Relaxed structures from a DFT study of Sb at the Σ5 (210)[001] symmetric tilt grain boundary in fcc Cu

They can include metastable forms and reference structures, such as a clean host or a free molecule. Learned potentials proposed many of the starting structures, and made any amorphous part.

A periodic cell (Cu179Sb), relaxed in r2SCAN with the first 30 atoms held:
180
Lattice="10.727 0 0 3.5757 7.9954 0 0 0 24.6857" pbc="T T T"
Cu 2.682 3.903 0
Cu 6.257 3.903 0
Cu 9.833 3.903 0
Cu 4.47 7.901 0
Cu 8.045 7.901 0
Cu 11.621 7.901 0
Cu 4.47 2.358 1.133
Cu 8.045 2.358 1.133
Cu 11.621 2.358 1.133
Cu 6.257 6.355 1.133
Cu 9.833 6.355 1.133
Cu 13.409 6.355 1.133
Cu 2.682 0.771 1.672
Cu 6.257 0.771 1.672
Cu 9.833 0.771 1.672
Cu 4.47 4.769 1.672
Cu 8.045 4.769 1.672
Cu 11.621 4.769 1.672
Cu 2.682 0.771 23.013
Cu 6.257 0.771 23.013
Cu 9.833 0.771 23.013
Cu 4.47 4.769 23.013
Cu 8.045 4.769 23.013
Cu 11.621 4.769 23.013
Cu 4.47 2.358 23.553
Cu 8.045 2.358 23.553
Cu 11.621 2.358 23.553
Cu 6.257 6.355 23.553
Cu 9.833 6.355 23.553
Cu 13.409 6.355 23.553
Cu 2.681 3.199 2.555
Cu 6.259 3.199 2.556
Cu 9.833 3.199 2.557
Cu 4.47 7.197 2.555
Cu 8.045 7.196 2.554
Cu 11.621 7.198 2.555
Cu 0.891 1.556 3.395
Cu 4.471 1.557 3.395
Cu 8.046 1.556 3.398
Cu 2.681 5.553 3.393
Cu 6.257 5.553 3.394
Cu 9.834 5.553 3.398
Cu 4.469 3.967 4.142
Cu 8.046 3.967 4.149
Cu 11.62 3.966 4.149
Cu 6.257 7.965 4.14
Cu 9.834 7.965 4.142
Cu 13.408 7.966 4.146
Cu 4.467 6.363 4.949
Cu 2.68 2.364 4.951
Cu 6.26 2.364 4.955
Cu 9.831 2.362 4.958
Cu 8.045 6.362 4.952
Cu 11.624 6.362 4.952
Cu 0.892 0.753 5.763
Cu 4.469 0.753 5.758
Cu 8.045 0.75 5.77
Cu 9.834 4.75 5.767
Cu 2.682 4.752 5.761
Cu 6.254 4.751 5.76
Cu 8.044 3.147 6.548
Cu 4.47 3.153 6.535
Cu 11.62 3.151 6.547
Cu 6.253 7.148 6.533
Cu 9.835 7.146 6.532
Cu 13.409 7.148 6.542
Cu 2.687 1.547 7.336
Cu 6.249 1.536 7.347
Cu 4.471 5.544 7.344
Cu 8.04 5.537 7.339
Cu 11.623 5.544 7.35
Cu 9.833 1.536 7.358
Cu 8.038 7.928 8.135
Cu 2.689 3.947 8.158
Cu 6.251 3.94 8.155
Cu 9.83 3.938 8.159
Cu 4.476 7.944 8.16
Cu 11.618 7.937 8.173
Cu 8.002 2.339 8.917
Cu 4.471 2.359 8.915
Cu 11.658 2.354 8.914
Cu 6.254 6.353 8.912
Cu 9.822 6.357 8.9
Cu 13.421 6.359 8.917
Cu 2.716 0.725 9.717
Cu 6.208 0.694 9.747
Cu 4.477 4.733 9.747
Cu 8.012 4.757 9.74
Cu 11.647 4.771 9.747
Cu 9.844 0.689 9.773
Cu 2.716 3.193 10.64
Cu 6.219 3.165 10.641
Cu 4.498 7.149 10.626
Cu 11.641 7.147 10.644
Cu 7.995 7.174 10.64
Sb 9.837 3.141 10.938
Cu 1.033 1.489 11.214
Cu 7.919 1.48 11.213
Cu 4.451 1.578 11.212
Cu 2.72 5.598 11.212
Cu 6.239 5.571 11.215
Cu 9.808 5.713 11.22
Cu 2.698 0.018 12.366
Cu 6.218 0.025 12.362
Cu 9.856 0.018 12.353
Cu 4.472 4.031 12.352
Cu 7.914 4.115 12.445
Cu 11.753 4.141 12.438
Cu 0.913 1.64 13.49
Cu 4.466 1.6 13.484
Cu 8.026 1.621 13.489
Cu 2.728 5.632 13.494
Cu 6.214 5.623 13.496
Cu 9.83 5.618 13.503
Cu 8.032 7.184 14.046
Cu 11.628 7.201 14.014
Cu 2.712 3.209 14.066
Cu 6.225 3.199 14.069
Cu 9.83 3.216 14.065
Cu 4.473 7.233 14.054
Cu 2.687 0.769 14.929
Cu 6.252 0.754 14.92
Cu 9.83 0.775 14.911
Cu 8.024 4.774 14.939
Cu 11.64 4.783 14.933
Cu 4.469 4.778 14.953
Cu 4.469 2.401 15.766
Cu 8.039 2.408 15.759
Cu 11.624 2.413 15.76
Cu 6.249 6.409 15.774
Cu 9.835 6.402 15.768
Cu 13.412 6.413 15.769
Cu 2.685 3.987 16.533
Cu 6.251 3.986 16.534
Cu 9.833 3.991 16.515
Cu 4.468 7.992 16.522
Cu 8.045 7.978 16.52
Cu 11.621 7.982 16.508
Cu 2.682 1.585 17.327
Cu 6.258 1.583 17.322
Cu 9.831 1.588 17.321
Cu 4.467 5.59 17.341
Cu 8.043 5.586 17.331
Cu 11.624 5.587 17.331
Cu 4.469 3.188 18.146
Cu 8.046 3.19 18.138
Cu 11.619 3.191 18.14
Cu 6.257 7.189 18.148
Cu 9.835 7.187 18.143
Cu 13.407 7.191 18.142
Cu 0.893 0.789 18.915
Cu 4.471 0.786 18.912
Cu 8.044 0.786 18.91
Cu 2.681 4.786 18.92
Cu 6.257 4.785 18.92
Cu 9.832 4.785 18.913
Cu 2.68 2.39 19.727
Cu 6.259 2.389 19.726
Cu 9.832 2.391 19.726
Cu 4.468 6.391 19.733
Cu 8.046 6.389 19.73
Cu 11.621 6.388 19.729
Cu 4.469 3.988 20.539
Cu 8.046 3.988 20.536
Cu 11.62 3.988 20.537
Cu 6.258 7.988 20.539
Cu 9.833 7.986 20.538
Cu 13.408 7.987 20.538
Cu 0.893 1.569 21.288
Cu 4.47 1.57 21.286
Cu 8.046 1.568 21.286
Cu 2.681 5.567 21.29
Cu 6.258 5.567 21.289
Cu 9.834 5.566 21.287
Cu 2.682 3.207 22.128
Cu 6.258 3.207 22.128
Cu 9.833 3.207 22.128
Cu 4.47 7.206 22.13
Cu 8.046 7.205 22.13
Cu 11.621 7.205 22.129

A periodic cell (Cu179Sb), relaxed in r2SCAN with the first 30 atoms held:
180
Lattice="10.727 0 0 3.5757 7.9954 0 0 0 24.6857" pbc="T T T"
Cu 2.682 3.903 0
Cu 6.257 3.903 0
Cu 9.833 3.903 0
Cu 4.47 7.901 0
Cu 8.045 7.901 0
Cu 11.621 7.901 0
Cu 4.47 2.358 1.133
Cu 8.045 2.358 1.133
Cu 11.621 2.358 1.133
Cu 6.257 6.355 1.133
Cu 9.833 6.355 1.133
Cu 13.409 6.355 1.133
Cu 2.682 0.771 1.672
Cu 6.257 0.771 1.672
Cu 9.833 0.771 1.672
Cu 4.47 4.769 1.672
Cu 8.045 4.769 1.672
Cu 11.621 4.769 1.672
Cu 2.682 0.771 23.013
Cu 6.257 0.771 23.013
Cu 9.833 0.771 23.013
Cu 4.47 4.769 23.013
Cu 8.045 4.769 23.013
Cu 11.621 4.769 23.013
Cu 4.47 2.358 23.553
Cu 8.045 2.358 23.553
Cu 11.621 2.358 23.553
Cu 6.257 6.355 23.553
Cu 9.833 6.355 23.553
Cu 13.409 6.355 23.553
Cu 2.683 3.202 2.555
Cu 6.257 3.206 2.553
Cu 9.833 3.203 2.553
Cu 4.469 7.198 2.559
Cu 8.045 7.2 2.557
Cu 11.623 7.199 2.556
Cu 0.892 1.559 3.394
Cu 4.472 1.56 3.394
Cu 8.045 1.562 3.391
Cu 2.681 5.557 3.397
Cu 6.255 5.561 3.398
Cu 9.837 5.559 3.394
Cu 4.469 3.975 4.148
Cu 8.045 3.979 4.142
Cu 11.621 3.971 4.144
Cu 6.255 7.971 4.147
Cu 9.837 7.971 4.144
Cu 13.407 7.97 4.144
Cu 2.681 2.371 4.947
Cu 6.261 2.377 4.946
Cu 9.83 2.376 4.947
Cu 4.462 6.367 4.961
Cu 8.048 6.371 4.953
Cu 11.624 6.367 4.957
Cu 0.884 0.767 5.763
Cu 4.477 0.766 5.761
Cu 8.046 0.769 5.758
Cu 2.677 4.755 5.77
Cu 6.255 4.764 5.767
Cu 9.838 4.764 5.76
Cu 4.473 3.166 6.543
Cu 8.047 3.173 6.532
Cu 11.616 3.166 6.542
Cu 6.253 7.156 6.53
Cu 9.845 7.162 6.539
Cu 13.399 7.157 6.544
Cu 2.682 1.577 7.322
Cu 6.273 1.573 7.347
Cu 9.818 1.569 7.347
Cu 8.058 5.566 7.345
Cu 4.454 5.546 7.364
Cu 11.621 5.556 7.362
Cu 4.416 7.941 8.143
Cu 8.095 7.948 8.141
Cu 2.677 3.966 8.183
Cu 6.276 3.982 8.16
Cu 9.822 3.985 8.152
Cu 11.623 7.964 8.156
Cu 4.535 2.439 8.929
Cu 8.052 2.408 8.924
Cu 11.551 2.414 8.925
Cu 6.248 6.332 8.905
Cu 9.853 6.395 8.943
Cu 13.393 6.375 8.949
Cu 6.3 0.778 9.758
Cu 9.787 0.753 9.766
Cu 11.613 4.742 9.766
Cu 4.454 4.773 9.808
Cu 8.069 4.818 9.765
Sb 2.689 0.749 9.882
Cu 9.774 3.238 10.632
Cu 6.328 3.278 10.631
Cu 11.609 7.215 10.656
Cu 2.677 3.24 10.765
Cu 4.368 7.16 10.802
Cu 8.163 7.189 10.799
Cu 8.038 1.637 11.233
Cu 2.606 5.603 11.239
Cu 6.278 5.644 11.226
Cu 9.888 5.597 11.238
Cu 4.647 1.718 11.276
Cu 11.457 1.678 11.275
Cu 6.317 0.067 12.399
Cu 9.77 0.059 12.393
Cu 11.585 4.039 12.378
Cu 4.495 4.097 12.36
Cu 8.059 4.084 12.362
Cu 2.683 0.021 12.485
Cu 0.887 1.581 13.53
Cu 4.473 1.583 13.526
Cu 8.046 1.61 13.506
Cu 2.671 5.585 13.5
Cu 6.262 5.6 13.497
Cu 9.839 5.596 13.504
Cu 2.684 3.176 14.018
Cu 6.255 3.189 14.032
Cu 9.83 3.184 14.048
Cu 4.447 7.172 14.039
Cu 8.065 7.179 14.046
Cu 11.621 7.18 14.07
Cu 6.268 0.757 14.947
Cu 9.82 0.754 14.948
Cu 4.467 4.746 14.925
Cu 8.046 4.747 14.928
Cu 11.621 4.742 14.933
Cu 2.681 0.751 14.954
Cu 4.47 2.393 15.777
Cu 8.043 2.394 15.776
Cu 11.62 2.392 15.78
Cu 6.257 6.386 15.765
Cu 9.834 6.386 15.773
Cu 13.407 6.385 15.77
Cu 2.683 3.968 16.515
Cu 6.256 3.972 16.517
Cu 9.833 3.97 16.525
Cu 4.465 7.967 16.522
Cu 8.049 7.967 16.524
Cu 11.62 7.967 16.537
Cu 2.682 1.574 17.338
Cu 6.258 1.575 17.338
Cu 9.832 1.574 17.338
Cu 4.47 5.569 17.328
Cu 8.044 5.569 17.33
Cu 11.622 5.569 17.331
Cu 4.47 3.18 18.147
Cu 8.043 3.179 18.147
Cu 11.622 3.179 18.149
Cu 6.257 7.176 18.14
Cu 9.832 7.174 18.148
Cu 13.409 7.174 18.147
Cu 0.894 0.777 18.918
Cu 4.47 0.776 18.918
Cu 8.044 0.777 18.922
Cu 2.682 4.774 18.915
Cu 6.257 4.774 18.915
Cu 9.833 4.775 18.916
Cu 2.683 2.383 19.731
Cu 6.256 2.383 19.733
Cu 9.832 2.384 19.733
Cu 4.47 6.379 19.729
Cu 8.044 6.38 19.729
Cu 11.621 6.379 19.73
Cu 4.47 3.982 20.54
Cu 8.045 3.982 20.54
Cu 11.621 3.982 20.54
Cu 6.258 7.979 20.537
Cu 9.833 7.979 20.54
Cu 13.409 7.979 20.54
Cu 0.895 1.565 21.289
Cu 4.47 1.563 21.29
Cu 8.045 1.564 21.291
Cu 2.683 5.562 21.288
Cu 6.258 5.562 21.288
Cu 9.833 5.562 21.288
Cu 2.682 3.205 22.13
Cu 6.258 3.205 22.13
Cu 9.833 3.205 22.131
Cu 4.47 7.203 22.13
Cu 8.045 7.201 22.13
Cu 11.621 7.202 22.13

A periodic cell (Cu179Sb), relaxed in r2SCAN with the first 30 atoms held:
180
Lattice="10.727 0 0 3.5757 7.9954 0 0 0 24.6857" pbc="T T T"
Cu 2.682 3.903 0
Cu 6.257 3.903 0
Cu 9.833 3.903 0
Cu 4.47 7.901 0
Cu 8.045 7.901 0
Cu 11.621 7.901 0
Cu 4.47 2.358 1.133
Cu 8.045 2.358 1.133
Cu 11.621 2.358 1.133
Cu 6.257 6.355 1.133
Cu 9.833 6.355 1.133
Cu 13.409 6.355 1.133
Cu 2.682 0.771 1.672
Cu 6.257 0.771 1.672
Cu 9.833 0.771 1.672
Cu 4.47 4.769 1.672
Cu 8.045 4.769 1.672
Cu 11.621 4.769 1.672
Cu 2.682 0.771 23.013
Cu 6.257 0.771 23.013
Cu 9.833 0.771 23.013
Cu 4.47 4.769 23.013
Cu 8.045 4.769 23.013
Cu 11.621 4.769 23.013
Cu 4.47 2.358 23.553
Cu 8.045 2.358 23.553
Cu 11.621 2.358 23.553
Cu 6.257 6.355 23.553
Cu 9.833 6.355 23.553
Cu 13.409 6.355 23.553
Cu 2.686 3.199 2.554
Cu 6.257 3.2 2.552
Cu 9.83 3.196 2.553
Cu 4.47 7.199 2.558
Cu 8.046 7.196 2.553
Cu 11.621 7.193 2.557
Cu 8.04 1.55 3.393
Cu 0.891 1.554 3.398
Cu 4.477 1.552 3.392
Cu 2.687 5.555 3.394
Cu 6.257 5.555 3.394
Cu 9.828 5.55 3.391
Cu 4.477 3.968 4.141
Cu 8.038 3.965 4.139
Cu 11.62 3.968 4.128
Cu 6.262 7.964 4.147
Cu 9.833 7.954 4.145
Cu 13.402 7.959 4.152
Cu 2.695 2.363 4.946
Cu 9.817 2.361 4.948
Cu 6.259 2.361 4.952
Cu 11.616 6.35 4.956
Cu 4.474 6.361 4.957
Cu 8.044 6.36 4.952
Cu 0.893 0.742 5.758
Cu 4.487 0.748 5.76
Cu 8.026 0.74 5.765
Cu 2.693 4.756 5.759
Cu 6.262 4.753 5.764
Cu 9.816 4.756 5.756
Cu 4.49 3.156 6.543
Cu 8.028 3.152 6.545
Cu 11.618 3.175 6.47
Cu 6.269 7.149 6.545
Cu 13.402 7.138 6.548
Cu 9.827 7.144 6.553
Cu 2.74 1.533 7.323
Cu 9.771 1.518 7.328
Cu 6.257 1.548 7.367
Cu 4.492 5.549 7.359
Cu 8.033 5.558 7.359
Cu 11.611 5.56 7.358
Cu 2.746 4.008 8.155
Cu 6.264 3.957 8.181
Cu 9.763 4.001 8.152
Cu 4.476 7.885 8.165
Cu 11.604 7.937 8.191
Cu 8.053 7.951 8.178
Cu 6.275 6.364 8.945
Cu 13.408 6.374 8.941
Cu 4.489 2.385 8.954
Cu 8.027 2.368 8.956
Sb 11.617 2.392 8.978
Cu 9.815 6.377 8.95
Cu 2.744 0.693 9.832
Cu 6.249 0.74 9.776
Cu 9.774 0.679 9.849
Cu 8.044 4.736 9.794
Cu 4.479 4.758 9.797
Cu 11.613 4.829 9.823
Cu 6.254 3.204 10.667
Cu 4.489 7.163 10.704
Cu 8.062 7.18 10.689
Cu 11.583 7.178 10.715
Cu 2.74 3.207 10.826
Cu 9.778 3.176 10.841
Cu 4.516 1.593 11.242
Cu 7.983 1.585 11.243
Cu 2.69 5.632 11.233
Cu 6.279 5.609 11.233
Cu 9.802 5.595 11.244
Cu 0.905 1.537 11.324
Cu 6.244 0.039 12.387
Cu 2.709 0.055 12.387
Cu 9.817 0.059 12.385
Cu 4.51 4.08 12.381
Cu 8.005 4.062 12.388
Cu 11.621 4.091 12.401
Cu 4.473 1.61 13.505
Cu 8.038 1.604 13.505
Cu 2.687 5.607 13.499
Cu 6.259 5.612 13.504
Cu 9.823 5.602 13.507
Cu 0.894 1.615 13.556
Cu 2.691 3.2 14.032
Cu 9.823 3.195 14.032
Cu 4.471 7.197 14.04
Cu 11.617 7.185 14.044
Cu 6.255 3.195 14.06
Cu 8.045 7.191 14.057
Cu 2.691 0.761 14.943
Cu 6.257 0.758 14.935
Cu 9.821 0.759 14.941
Cu 4.471 4.764 14.934
Cu 8.041 4.759 14.939
Cu 11.621 4.757 14.934
Cu 4.47 2.401 15.773
Cu 8.043 2.399 15.772
Cu 11.62 2.407 15.793
Cu 6.255 6.398 15.773
Cu 9.833 6.394 15.773
Cu 13.407 6.395 15.767
Cu 2.684 3.979 16.52
Cu 6.255 3.979 16.528
Cu 9.83 3.978 16.521
Cu 4.467 7.978 16.519
Cu 8.049 7.975 16.529
Cu 11.617 7.974 16.526
Cu 2.684 1.58 17.337
Cu 6.256 1.579 17.334
Cu 9.83 1.58 17.337
Cu 4.468 5.579 17.333
Cu 8.044 5.578 17.334
Cu 11.621 5.575 17.333
Cu 4.469 3.184 18.146
Cu 8.043 3.184 18.146
Cu 6.256 7.182 18.145
Cu 9.833 7.179 18.148
Cu 13.407 7.181 18.143
Cu 11.621 3.187 18.152
Cu 0.893 0.781 18.917
Cu 4.47 0.781 18.92
Cu 8.043 0.78 18.919
Cu 2.683 4.778 18.917
Cu 6.256 4.78 18.919
Cu 9.832 4.779 18.916
Cu 2.682 2.386 19.733
Cu 6.257 2.386 19.731
Cu 9.832 2.387 19.732
Cu 4.469 6.385 19.73
Cu 8.044 6.384 19.731
Cu 11.622 6.383 19.731
Cu 4.47 3.984 20.54
Cu 8.044 3.985 20.54
Cu 11.621 3.985 20.541
Cu 6.257 7.982 20.539
Cu 9.834 7.981 20.541
Cu 13.408 7.982 20.538
Cu 0.894 1.566 21.29
Cu 4.471 1.565 21.29
Cu 8.045 1.566 21.29
Cu 2.683 5.564 21.289
Cu 6.256 5.565 21.29
Cu 9.833 5.563 21.288
Cu 2.682 3.205 22.13
Cu 6.258 3.206 22.13
Cu 9.833 3.206 22.131
Cu 4.469 7.204 22.13
Cu 8.045 7.203 22.131
Cu 11.621 7.203 22.131

A slab (Cu180Sb), relaxed in r2SCAN with the first 30 atoms held:
181
Lattice="10.727 0 0 3.5757 7.9954 0 0 0 36.25" pbc="T T F"
Cu 2.678 0.809 16.051
Cu 6.254 0.809 16.051
Cu 9.829 0.809 16.051
Cu 4.466 4.806 16.051
Cu 8.042 4.806 16.051
Cu 11.617 4.806 16.051
Cu 4.466 2.399 16.594
Cu 8.042 2.399 16.594
Cu 11.617 2.399 16.594
Cu 6.254 6.396 16.594
Cu 9.829 6.396 16.594
Cu 13.405 6.396 16.594
Cu 2.678 3.949 17.728
Cu 6.254 3.949 17.728
Cu 9.829 3.949 17.728
Cu 4.466 7.947 17.728
Cu 8.042 7.947 17.728
Cu 11.617 7.947 17.728
Cu 4.466 2.401 18.861
Cu 8.042 2.401 18.861
Cu 11.617 2.401 18.861
Cu 6.254 6.399 18.861
Cu 9.829 6.399 18.861
Cu 13.405 6.399 18.861
Cu 2.678 0.811 19.405
Cu 6.254 0.811 19.405
Cu 9.829 0.811 19.405
Cu 4.466 4.809 19.405
Cu 8.042 4.809 19.405
Cu 11.617 4.809 19.405
Cu 0.887 1.622 6.491
Cu 4.463 1.621 6.49
Cu 8.039 1.621 6.49
Cu 2.676 5.619 6.489
Cu 6.251 5.62 6.489
Cu 9.826 5.62 6.49
Cu 2.676 3.204 7.163
Cu 6.251 3.204 7.162
Cu 9.826 3.204 7.164
Cu 4.463 7.201 7.163
Cu 8.039 7.201 7.163
Cu 11.615 7.201 7.163
Cu 2.675 0.788 7.912
Cu 6.251 0.788 7.912
Cu 9.826 0.788 7.913
Cu 4.463 4.786 7.912
Cu 8.039 4.786 7.912
Cu 11.614 4.785 7.912
Cu 4.464 2.422 8.767
Cu 8.039 2.422 8.767
Cu 11.615 2.422 8.767
Cu 6.251 6.42 8.767
Cu 9.827 6.42 8.767
Cu 13.402 6.419 8.767
Cu 0.888 0.017 9.56
Cu 4.464 0.017 9.56
Cu 8.039 0.018 9.56
Cu 2.676 4.015 9.56
Cu 6.251 4.015 9.559
Cu 9.827 4.015 9.56
Cu 2.677 1.607 10.351
Cu 6.253 1.606 10.35
Cu 9.828 1.607 10.351
Cu 4.465 5.604 10.35
Cu 8.04 5.604 10.35
Cu 11.616 5.604 10.35
Cu 4.466 3.206 11.158
Cu 8.04 3.206 11.157
Cu 11.617 3.206 11.158
Cu 6.253 7.204 11.157
Cu 9.829 7.204 11.158
Cu 13.404 7.204 11.157
Cu 0.889 0.811 11.951
Cu 4.465 0.811 11.953
Cu 8.041 0.811 11.953
Cu 2.678 4.809 11.953
Cu 6.253 4.809 11.952
Cu 9.828 4.809 11.952
Cu 2.677 2.417 12.758
Cu 6.253 2.417 12.757
Cu 9.828 2.417 12.757
Cu 4.465 6.415 12.757
Cu 8.04 6.415 12.757
Cu 11.616 6.415 12.757
Cu 2.677 0.017 13.564
Cu 6.253 0.017 13.565
Cu 9.829 0.017 13.564
Cu 4.465 4.015 13.564
Cu 8.041 4.015 13.564
Cu 11.616 4.015 13.563
Cu 0.889 1.601 14.326
Cu 4.465 1.601 14.327
Cu 8.041 1.602 14.327
Cu 2.677 5.599 14.327
Cu 6.253 5.599 14.326
Cu 9.829 5.599 14.326
Cu 2.678 3.241 15.162
Cu 6.254 3.241 15.162
Cu 9.83 3.241 15.163
Cu 4.466 7.238 15.163
Cu 8.042 7.238 15.162
Cu 11.617 7.239 15.163
Cu 2.677 3.24 20.293
Cu 6.255 3.242 20.292
Cu 9.829 3.24 20.297
Cu 4.465 7.239 20.294
Cu 8.042 7.24 20.293
Cu 11.616 7.239 20.291
Cu 0.887 1.601 21.134
Cu 4.467 1.6 21.133
Cu 8.041 1.601 21.134
Cu 2.677 5.6 21.13
Cu 6.256 5.6 21.132
Cu 9.827 5.6 21.134
Cu 2.675 0.018 21.885
Cu 6.255 0.017 21.892
Cu 9.826 0.018 21.888
Cu 4.465 4.015 21.882
Cu 8.041 4.017 21.889
Cu 11.615 4.015 21.886
Cu 2.675 2.415 22.699
Cu 6.254 2.419 22.7
Cu 9.827 2.417 22.709
Cu 4.462 6.415 22.7
Cu 8.041 6.42 22.706
Cu 11.616 6.415 22.701
Cu 0.885 0.81 23.513
Cu 4.464 0.808 23.508
Cu 8.042 0.809 23.515
Cu 2.676 4.807 23.501
Cu 6.248 4.811 23.505
Cu 9.83 4.808 23.509
Cu 4.463 3.21 24.286
Cu 8.038 3.209 24.293
Cu 11.617 3.21 24.295
Cu 6.248 7.212 24.295
Cu 9.83 7.206 24.303
Cu 13.402 7.209 24.298
Cu 2.677 1.609 25.101
Cu 6.249 1.606 25.099
Cu 9.825 1.608 25.116
Cu 4.459 5.609 25.104
Cu 8.037 5.604 25.095
Cu 11.62 5.609 25.104
Cu 0.886 0.011 25.915
Cu 4.464 0.001 25.908
Cu 8.035 0.003 25.921
Cu 2.677 4.008 25.897
Cu 6.246 4.002 25.892
Cu 9.827 4 25.902
Cu 4.462 2.411 26.685
Cu 8.027 2.408 26.702
Cu 11.621 2.407 26.703
Cu 6.247 6.414 26.686
Cu 9.824 6.397 26.699
Cu 13.403 6.424 26.705
Cu 2.668 0.816 27.5
Cu 6.253 0.815 27.498
Cu 9.822 0.81 27.506
Cu 4.463 4.819 27.482
Cu 8.023 4.812 27.487
Cu 11.623 4.815 27.49
Cu 2.679 3.199 28.326
Cu 6.238 3.191 28.33
Cu 9.826 3.21 28.275
Cu 8.036 7.169 28.331
Cu 4.463 7.174 28.355
Cu 11.608 7.169 28.359
Cu 0.931 1.587 29.138
Cu 4.456 1.606 29.078
Cu 7.994 1.585 29.135
Cu 2.661 5.607 29.089
Cu 6.263 5.586 29.086
Cu 9.819 5.601 29.09
Cu 6.211 0 29.78
Cu 9.825 0.009 29.831
Cu 4.455 4.03 29.761
Cu 8.026 4.005 29.814
Cu 11.624 4.015 29.815
Cu 6.282 7.982 29.779
Sb 9.827 2.41 30.901

A slab (Cu179Sb), relaxed in r2SCAN with the first 30 atoms held:
180
Lattice="10.727 0 0 3.5757 7.9954 0 0 0 36.25" pbc="T T F"
Cu 2.678 0.809 16.051
Cu 6.254 0.809 16.051
Cu 9.829 0.809 16.051
Cu 4.466 4.806 16.051
Cu 8.042 4.806 16.051
Cu 11.617 4.806 16.051
Cu 4.466 2.399 16.594
Cu 8.042 2.399 16.594
Cu 11.617 2.399 16.594
Cu 6.254 6.396 16.594
Cu 9.829 6.396 16.594
Cu 13.405 6.396 16.594
Cu 2.678 3.949 17.728
Cu 6.254 3.949 17.728
Cu 9.829 3.949 17.728
Cu 4.466 7.947 17.728
Cu 8.042 7.947 17.728
Cu 11.617 7.947 17.728
Cu 4.466 2.401 18.861
Cu 8.042 2.401 18.861
Cu 11.617 2.401 18.861
Cu 6.254 6.399 18.861
Cu 9.829 6.399 18.861
Cu 13.405 6.399 18.861
Cu 2.678 0.811 19.405
Cu 6.254 0.811 19.405
Cu 9.829 0.811 19.405
Cu 4.466 4.809 19.405
Cu 8.042 4.809 19.405
Cu 11.617 4.809 19.405
Sb 2.679 0.031 5.356
Cu 0.873 1.611 6.446
Cu 4.479 1.621 6.445
Cu 6.253 5.617 6.426
Cu 8.033 1.632 6.498
Cu 2.638 5.598 6.481
Cu 9.858 5.586 6.48
Cu 4.421 7.186 7.117
Cu 8.085 7.189 7.116
Cu 2.669 3.204 7.164
Cu 6.243 3.215 7.166
Cu 9.837 3.192 7.168
Cu 11.609 7.203 7.176
Cu 6.258 0.803 7.933
Cu 9.814 0.794 7.929
Cu 4.46 4.776 7.898
Cu 8.039 4.782 7.903
Cu 11.613 4.772 7.926
Cu 2.676 0.817 7.986
Cu 4.474 2.421 8.767
Cu 8.041 2.425 8.775
Cu 11.599 2.417 8.771
Cu 6.249 6.412 8.751
Cu 9.821 6.417 8.757
Cu 13.408 6.416 8.759
Cu 0.876 0.011 9.553
Cu 4.474 0.009 9.553
Cu 8.039 0.013 9.571
Cu 2.675 4 9.555
Cu 6.254 4.028 9.55
Cu 9.824 4.018 9.57
Cu 4.462 5.604 10.336
Cu 8.04 5.613 10.341
Cu 11.617 5.602 10.348
Cu 2.677 1.608 10.356
Cu 6.255 1.614 10.359
Cu 9.823 1.608 10.364
Cu 6.251 7.206 11.146
Cu 4.471 3.212 11.158
Cu 8.037 3.212 11.158
Cu 11.614 3.207 11.166
Cu 9.83 7.207 11.16
Cu 13.402 7.203 11.163
Cu 2.68 4.808 11.942
Cu 6.253 4.811 11.948
Cu 9.825 4.815 11.95
Cu 0.888 0.811 11.952
Cu 4.467 0.813 11.95
Cu 8.039 0.811 11.958
Cu 4.468 6.414 12.75
Cu 2.68 2.419 12.757
Cu 6.253 2.418 12.765
Cu 9.826 2.422 12.76
Cu 8.038 6.415 12.752
Cu 11.616 6.413 12.757
Cu 2.677 0.018 13.559
Cu 6.252 0.014 13.568
Cu 9.83 0.019 13.568
Cu 4.466 4.016 13.566
Cu 8.039 4.015 13.568
Cu 11.617 4.02 13.562
Cu 0.89 1.603 14.325
Cu 4.465 1.601 14.327
Cu 8.04 1.599 14.33
Cu 2.681 5.598 14.322
Cu 6.252 5.6 14.324
Cu 9.827 5.598 14.327
Cu 2.677 3.241 15.161
Cu 6.253 3.243 15.167
Cu 9.831 3.241 15.163
Cu 4.467 7.238 15.162
Cu 8.04 7.238 15.161
Cu 11.618 7.236 15.161
Cu 2.678 3.241 20.294
Cu 6.254 3.239 20.296
Cu 9.829 3.241 20.294
Cu 4.466 7.239 20.293
Cu 8.042 7.238 20.293
Cu 11.617 7.24 20.294
Cu 0.891 1.602 21.132
Cu 4.465 1.602 21.132
Cu 8.041 1.603 21.134
Cu 2.677 5.6 21.131
Cu 6.252 5.599 21.13
Cu 9.83 5.6 21.133
Cu 2.678 0.018 21.887
Cu 6.251 0.018 21.887
Cu 9.828 0.018 21.886
Cu 4.463 4.015 21.885
Cu 8.041 4.015 21.885
Cu 11.616 4.016 21.885
Cu 2.675 2.417 22.705
Cu 6.25 2.415 22.706
Cu 9.829 2.416 22.704
Cu 4.465 6.417 22.7
Cu 8.038 6.414 22.701
Cu 11.615 6.417 22.702
Cu 0.891 0.81 23.507
Cu 4.461 0.809 23.507
Cu 8.039 0.81 23.509
Cu 2.677 4.81 23.504
Cu 6.251 4.806 23.503
Cu 9.826 4.808 23.506
Cu 4.462 3.21 24.292
Cu 8.039 3.208 24.29
Cu 11.617 3.212 24.294
Cu 6.252 7.206 24.295
Cu 9.824 7.209 24.293
Cu 13.406 7.21 24.293
Cu 2.676 1.605 25.11
Cu 6.245 1.606 25.106
Cu 9.832 1.606 25.105
Cu 4.468 5.607 25.098
Cu 8.034 5.604 25.102
Cu 11.614 5.608 25.097
Cu 0.896 0.007 25.908
Cu 4.453 0.007 25.909
Cu 8.039 0.007 25.905
Cu 2.677 4.008 25.899
Cu 6.248 4.001 25.902
Cu 9.826 4.002 25.903
Cu 4.449 2.413 26.696
Cu 8.038 2.416 26.69
Cu 11.625 2.415 26.693
Cu 6.249 6.425 26.706
Cu 9.821 6.414 26.688
Cu 13.405 6.417 26.687
Cu 6.244 0.815 27.487
Cu 9.832 0.82 27.487
Cu 4.457 4.823 27.483
Cu 8.039 4.82 27.485
Cu 11.614 4.821 27.48
Cu 2.671 0.794 27.557
Cu 2.671 3.182 28.335
Cu 6.251 3.175 28.338
Cu 9.824 3.196 28.337
Cu 4.492 7.199 28.349
Cu 8.005 7.196 28.348
Cu 11.614 7.176 28.328
Cu 6.246 5.573 29.04
Cu 0.873 1.614 29.061
Cu 4.466 1.604 29.059
Cu 8.041 1.606 29.079
Cu 2.687 5.609 29.078
Cu 9.813 5.611 29.081
Cu 6.263 0.02 29.748
Cu 9.812 0.017 29.748
Cu 4.457 4.013 29.757
Cu 8.036 4.019 29.762
Cu 11.616 4.033 29.757
